Relaxed structures: Pnma Pd3B(001) on Pnma NdRhO3(100)

1 cell of Pd3B(001) on 1 of NdRhO3(100), with [100] along [001]; the film is strained by +2.1% and −2.4% in the plane and +0.5% along its normal. The learned potential PET-MAD placed the film on the substrate, for up to three pairs of terminations. DFT then relaxed up to 6 Å on each side of the interface, with the rest of the substrate held and the rest of the film rigid, and the same atoms of each slab alone.

The interface (10 B, 16 Nd, 48 O, 30 Pd and 16 Rh atoms), relaxed in r2SCAN+rVV10:
120
Lattice="5.3421 0 0 0 7.7688 0 0 0 48" pbc="T T F"
O 4.452 0.139 6.671
O 4.451 3.74 6.673
Nd 0.065 5.823 7.252
O 2.324 1.937 7.494
Rh 2.846 0.076 7.788
Rh 2.843 3.796 7.789
O 3.183 5.822 7.826
Nd 5.3 1.939 7.931
O 1.024 4.241 8.863
O 1.027 7.4 8.864
O 3.646 0.324 9.602
O 3.644 3.563 9.605
Nd 2.526 5.825 10.213
O 0.54 1.94 10.331
Rh 0.02 0.004 10.629
Rh 0.021 3.874 10.631
O 4.812 5.824 10.822
Nd 2.769 1.942 11.106
O 1.685 4.293 11.835
O 1.685 7.36 11.835
O 4.356 0.408 12.463
O 4.356 3.476 12.463
Nd 0.135 5.827 13.158
O 2.085 1.942 13.41
Rh 2.671 0 13.604
Rh 2.671 3.884 13.604
O 3.257 5.827 13.798
Nd 5.208 1.942 14.05
O 0.986 4.293 14.746
O 0.986 7.36 14.746
O 3.657 0.408 15.374
O 3.657 3.476 15.374
Nd 2.537 5.827 16.07
O 0.586 1.942 16.322
Rh 0 0 16.516
Rh 0 3.884 16.516
O 4.756 5.827 16.71
Nd 2.806 1.942 16.962
O 1.685 4.293 17.657
O 1.685 7.36 17.657
O 4.356 0.408 18.285
O 4.356 3.476 18.285
Nd 0.135 5.827 18.981
O 2.085 1.942 19.233
Rh 2.671 0 19.427
Rh 2.671 3.884 19.427
O 3.257 5.827 19.621
Nd 5.208 1.942 19.873
O 0.986 4.293 20.569
O 0.986 7.36 20.569
O 3.657 0.408 21.197
O 3.657 3.476 21.197
Nd 2.537 5.827 21.892
O 0.586 1.942 22.144
Rh 0 0 22.338
Rh 0 3.884 22.338
O 4.756 5.827 22.533
Nd 2.806 1.942 22.785
O 1.685 4.293 23.48
O 1.685 7.36 23.48
O 4.345 0.395 24.102
O 4.342 3.48 24.114
Nd 0.112 5.836 24.801
O 2.055 1.942 25.058
Rh 2.636 7.761 25.248
Rh 2.647 3.888 25.268
O 3.233 5.825 25.507
Nd 5.173 1.915 25.708
O 0.961 4.311 26.375
O 0.965 7.389 26.373
O 3.594 0.37 27.044
O 3.598 3.471 27.063
Nd 2.498 5.93 27.748
O 0.483 1.933 27.968
Rh 5.296 3.898 28.184
Rh 5.257 7.748 28.322
Nd 2.707 1.868 28.55
O 4.725 5.813 28.601
O 1.748 4.125 29.145
O 1.644 7.551 29.299
B 1.29 4.021 30.41
Pd 3.854 0.133 30.794
Pd 4.997 2.645 30.764
Pd 4.935 5.36 30.756
Pd 1.156 0.128 31.384
Pd 2.368 2.622 31.612
Pd 2.317 5.398 31.634
B 3.917 4.025 32.032
B 2.773 0.098 32.688
Pd 0.431 4.008 33.148
Pd 4.354 1.474 33.209
Pd 4.333 6.499 33.231
Pd 1.645 1.467 33.962
Pd 1.631 6.525 33.992
Pd 3.124 3.993 34.075
B 0.084 0.118 34.515
B 1.24 3.985 35.125
Pd 3.551 0.109 35.576
Pd 5.037 2.604 35.66
Pd 5.036 5.367 35.671
Pd 2.361 2.606 36.396
Pd 2.361 5.371 36.397
Pd 0.871 0.104 36.48
B 3.91 3.989 36.912
B 2.756 0.104 37.565
Pd 0.437 3.988 38.02
Pd 4.288 1.489 38.079
Pd 4.291 6.488 38.078
Pd 1.609 1.478 38.804
Pd 1.611 6.497 38.805
Pd 3.093 3.987 38.905
B 0.03 0.102 39.389
B 1.188 3.988 40.025
Pd 3.55 0.104 40.426
Pd 5.022 2.564 40.572
Pd 5.024 5.411 40.573
Pd 0.888 0.105 41.227
Pd 2.31 2.565 41.229
B 3.737 3.989 41.18
Pd 2.311 5.413 41.23

The slab of Pnma NdRhO3(100) alone (16 Nd, 48 O and 16 Rh atoms), relaxed in r2SCAN+rVV10:
80
Lattice="5.3421 0 0 0 7.7688 0 0 0 35.84" pbc="T T F"
O 4.452 0.139 6.616
O 4.451 3.74 6.619
Nd 0.065 5.823 7.197
O 2.324 1.937 7.439
Rh 2.846 0.076 7.734
Rh 2.843 3.796 7.734
O 3.183 5.822 7.771
Nd 5.3 1.939 7.876
O 1.024 4.241 8.808
O 1.027 7.4 8.81
O 3.646 0.324 9.547
O 3.644 3.563 9.55
Nd 2.526 5.825 10.158
O 0.54 1.94 10.277
Rh 0.02 0.004 10.574
Rh 0.021 3.874 10.576
O 4.812 5.824 10.767
Nd 2.769 1.942 11.051
O 1.685 4.293 11.78
O 1.685 7.36 11.78
O 4.356 0.408 12.408
O 4.356 3.476 12.408
Nd 0.135 5.827 13.103
O 2.085 1.942 13.355
Rh 2.671 0 13.549
Rh 2.671 3.884 13.549
O 3.257 5.827 13.743
Nd 5.208 1.942 13.995
O 0.986 4.293 14.691
O 0.986 7.36 14.691
O 3.657 0.408 15.319
O 3.657 3.476 15.319
Nd 2.537 5.827 16.015
O 0.586 1.942 16.267
Rh 0 0 16.461
Rh 0 3.884 16.461
O 4.756 5.827 16.655
Nd 2.806 1.942 16.907
O 1.685 4.293 17.603
O 1.685 7.36 17.603
O 4.356 0.408 18.23
O 4.356 3.476 18.23
Nd 0.135 5.827 18.926
O 2.085 1.942 19.178
Rh 2.671 0 19.372
Rh 2.671 3.884 19.372
O 3.257 5.827 19.566
Nd 5.208 1.942 19.818
O 0.986 4.293 20.514
O 0.986 7.36 20.514
O 3.657 0.408 21.142
O 3.657 3.476 21.142
Nd 2.537 5.827 21.837
O 0.586 1.942 22.089
Rh 0 0 22.284
Rh 0 3.884 22.284
O 4.756 5.827 22.478
Nd 2.806 1.942 22.73
O 1.685 4.293 23.425
O 1.685 7.36 23.425
O 4.341 0.391 24.04
O 4.34 3.494 24.039
Nd 0.102 5.827 24.727
O 2.115 1.942 24.994
Rh 2.683 3.886 25.225
Rh 2.683 7.768 25.226
O 3.244 5.827 25.517
Nd 5.204 1.943 25.618
O 0.954 4.22 26.221
O 0.955 7.431 26.223
O 3.73 0.412 26.943
O 3.73 3.474 26.943
O 0.696 1.943 27.848
Nd 2.707 5.829 27.855
Rh 0.235 3.963 28.039
Rh 0.235 7.692 28.04
O 4.99 5.828 28.332
Nd 2.826 1.944 28.534
O 1.875 4.04 29.102
O 1.875 7.616 29.104

The strained slab of Pnma Pd3B(001) alone (10 B and 30 Pd atoms), relaxed in r2SCAN+rVV10:
40
Lattice="5.3421 0 0 0 7.7688 0 0 0 24" pbc="T T F"
Pd 3.531 0.108 6.819
Pd 4.966 2.559 6.801
B 1.044 3.993 6.837
Pd 4.965 5.425 6.8
Pd 2.332 2.568 7.469
Pd 2.332 5.417 7.47
Pd 0.849 0.108 7.615
B 3.861 3.993 7.99
B 2.679 0.105 8.653
Pd 0.414 3.992 9.106
Pd 4.267 1.483 9.233
Pd 4.268 6.499 9.234
Pd 1.603 1.491 9.948
Pd 1.603 6.491 9.949
Pd 3.096 3.991 10.004
B 0.06 0.108 10.473
B 1.226 3.989 11.098
Pd 3.515 0.105 11.559
Pd 5.001 2.616 11.63
Pd 5.002 5.362 11.63
Pd 2.334 2.607 12.368
Pd 2.334 5.372 12.369
Pd 0.843 0.105 12.452
B 3.882 3.99 12.884
B 2.728 0.104 13.537
Pd 0.409 3.988 13.992
Pd 4.261 1.489 14.052
Pd 4.263 6.489 14.05
Pd 1.581 1.479 14.776
Pd 1.583 6.498 14.777
Pd 3.066 3.988 14.877
B 0.002 0.103 15.361
B 1.16 3.989 15.997
Pd 3.522 0.105 16.398
Pd 4.994 2.565 16.544
Pd 4.996 5.412 16.545
Pd 0.86 0.105 17.199
Pd 2.282 2.566 17.201
B 3.709 3.99 17.152
Pd 2.283 5.414 17.201

The interface (10 B, 16 Nd, 48 O, 30 Pd and 16 Rh atoms), relaxed in r2SCAN+rVV10:
120
Lattice="5.3421 0 0 0 7.7688 0 0 0 48" pbc="T T F"
O 4.397 0.103 6.639
O 0.737 3.733 6.61
Nd 5.318 5.808 7.298
O 2.444 1.857 7.391
O 3.002 5.692 7.759
Rh 2.789 7.741 7.785
Nd 5.215 1.9 7.866
Rh 2.333 3.689 7.859
O 0.981 7.432 8.832
O 0.996 4.467 9.07
O 3.762 3.406 9.415
O 3.641 0.295 9.583
Nd 2.575 5.853 10.245
O 0.562 1.937 10.297
Rh 0.026 0.008 10.628
Rh 0.01 3.849 10.674
O 4.814 5.814 10.844
Nd 2.803 1.961 11.069
O 1.685 4.293 11.836
O 1.685 7.36 11.836
O 4.356 0.408 12.464
O 4.356 3.476 12.464
Nd 0.135 5.827 13.159
O 2.085 1.942 13.411
Rh 2.671 0 13.605
Rh 2.671 3.884 13.605
O 3.257 5.827 13.8
Nd 5.208 1.942 14.052
O 0.986 4.293 14.747
O 0.986 7.36 14.747
O 3.657 0.408 15.375
O 3.657 3.476 15.375
Nd 2.537 5.827 16.071
O 0.586 1.942 16.323
Rh 0 0 16.517
Rh 0 3.884 16.517
O 4.756 5.827 16.711
Nd 2.806 1.942 16.963
O 1.685 4.293 17.659
O 1.685 7.36 17.659
O 4.356 0.408 18.287
O 4.356 3.476 18.287
Nd 0.135 5.827 18.982
O 2.085 1.942 19.234
Rh 2.671 0 19.428
Rh 2.671 3.884 19.428
O 3.257 5.827 19.622
Nd 5.208 1.942 19.874
O 0.986 4.293 20.57
O 0.986 7.36 20.57
O 3.657 0.408 21.198
O 3.657 3.476 21.198
Nd 2.537 5.827 21.894
O 0.586 1.942 22.146
Rh 0 0 22.34
Rh 0 3.884 22.34
O 4.756 5.827 22.534
Nd 2.806 1.942 22.786
O 1.685 4.293 23.482
O 1.685 7.36 23.482
O 4.363 0.392 24.119
O 4.36 3.471 24.116
Nd 0.14 5.813 24.812
O 2.062 1.925 25.066
Rh 2.648 3.864 25.239
Rh 2.668 7.756 25.271
O 3.249 5.812 25.466
Nd 5.186 1.932 25.737
O 1.003 4.263 26.425
O 1.015 7.33 26.421
O 3.593 3.476 26.961
O 3.661 0.394 27.104
Nd 2.547 5.723 27.675
O 0.526 1.96 27.996
Rh 0.054 3.941 28.27
Rh 5.326 7.754 28.301
O 4.75 5.846 28.449
Nd 2.729 1.987 28.543
O 1.86 7.436 29.208
O 4.008 3.663 29.683
B 2.476 7.273 30.396
Pd 4.183 5.862 30.74
Pd 4.232 0.755 30.908
Pd 0.325 3.241 30.89
Pd 1.543 5.757 31.607
Pd 2.91 3.269 31.717
Pd 1.502 0.781 31.759
B 5.289 7.031 32.127
B 1.141 3.274 32.799
Pd 3.422 7.143 33.23
Pd 4.884 4.687 33.277
Pd 4.883 1.939 33.352
Pd 2.237 1.931 34.113
Pd 2.214 4.689 34.081
Pd 0.736 7.172 34.152
B 3.78 3.344 34.594
B 2.617 7.182 35.216
Pd 0.308 3.311 35.675
Pd 4.175 0.781 35.759
Pd 4.169 5.796 35.758
Pd 1.497 0.796 36.496
Pd 1.497 5.8 36.494
Pd 2.988 3.298 36.578
B 5.291 7.183 37.01
B 1.103 3.297 37.663
Pd 3.421 7.181 38.119
Pd 4.91 1.913 38.177
Pd 4.912 4.683 38.178
Pd 2.248 1.922 38.903
Pd 2.25 4.672 38.902
Pd 0.765 7.181 39.003
B 3.829 3.296 39.487
B 2.671 7.182 40.123
Pd 0.309 3.298 40.524
Pd 4.177 0.836 40.671
Pd 4.179 5.758 40.67
Pd 1.548 0.838 41.328
Pd 2.971 3.298 41.325
Pd 1.549 5.759 41.328
B 0.122 7.183 41.278

The slab of Pnma NdRhO3(100) alone (16 Nd, 48 O and 16 Rh atoms), relaxed in r2SCAN+rVV10:
80
Lattice="5.3421 0 0 0 7.7688 0 0 0 35.84" pbc="T T F"
O 4.397 0.103 6.586
O 0.737 3.733 6.557
Nd 5.318 5.808 7.246
O 2.444 1.857 7.338
O 3.002 5.692 7.706
Rh 2.789 7.741 7.732
Nd 5.215 1.9 7.814
Rh 2.333 3.689 7.806
O 0.981 7.432 8.779
O 0.996 4.467 9.018
O 3.762 3.406 9.362
O 3.641 0.295 9.53
O 0.562 1.937 10.244
Nd 2.575 5.853 10.192
Rh 0.026 0.008 10.575
Rh 0.01 3.849 10.621
O 4.814 5.814 10.791
Nd 2.803 1.961 11.016
O 1.685 4.293 11.783
O 1.685 7.36 11.783
O 4.356 0.408 12.411
O 4.356 3.476 12.411
Nd 0.135 5.827 13.107
O 2.085 1.942 13.358
Rh 2.671 0 13.553
Rh 2.671 3.884 13.553
O 3.257 5.827 13.747
Nd 5.208 1.942 13.999
O 0.986 4.293 14.694
O 0.986 7.36 14.694
O 3.657 0.408 15.322
O 3.657 3.476 15.322
Nd 2.537 5.827 16.018
O 0.586 1.942 16.27
Rh 0 0 16.464
Rh 0 3.884 16.464
O 4.756 5.827 16.658
Nd 2.806 1.942 16.91
O 1.685 4.293 17.606
O 1.685 7.36 17.606
O 4.356 0.408 18.234
O 4.356 3.476 18.234
Nd 0.135 5.827 18.929
O 2.085 1.942 19.181
Rh 2.671 0 19.375
Rh 2.671 3.884 19.375
O 3.257 5.827 19.57
Nd 5.208 1.942 19.822
O 0.986 4.293 20.517
O 0.986 7.36 20.517
O 3.657 0.408 21.145
O 3.657 3.476 21.145
Nd 2.537 5.827 21.841
O 0.586 1.942 22.093
Rh 0 0 22.287
Rh 0 3.884 22.287
O 4.756 5.827 22.481
Nd 2.806 1.942 22.733
O 1.685 4.293 23.429
O 1.685 7.36 23.429
O 4.334 0.37 24.043
O 4.368 3.496 24.049
Nd 0.143 5.797 24.769
O 2.13 1.957 24.995
Rh 2.688 3.925 25.197
Rh 2.688 7.751 25.233
Nd 5.25 1.891 25.57
O 3.276 5.833 25.572
O 0.934 7.483 26.236
O 1.115 4.417 26.454
O 3.732 3.268 26.726
O 3.676 0.35 26.987
O 0.431 2.056 27.938
Nd 2.583 5.84 27.937
Rh 5.024 4.075 27.967
Rh 0.144 7.748 28.035
Nd 2.655 1.938 28.427
O 5.08 5.899 28.484
O 1.775 7.627 29.145
O 3.376 3.994 29.163
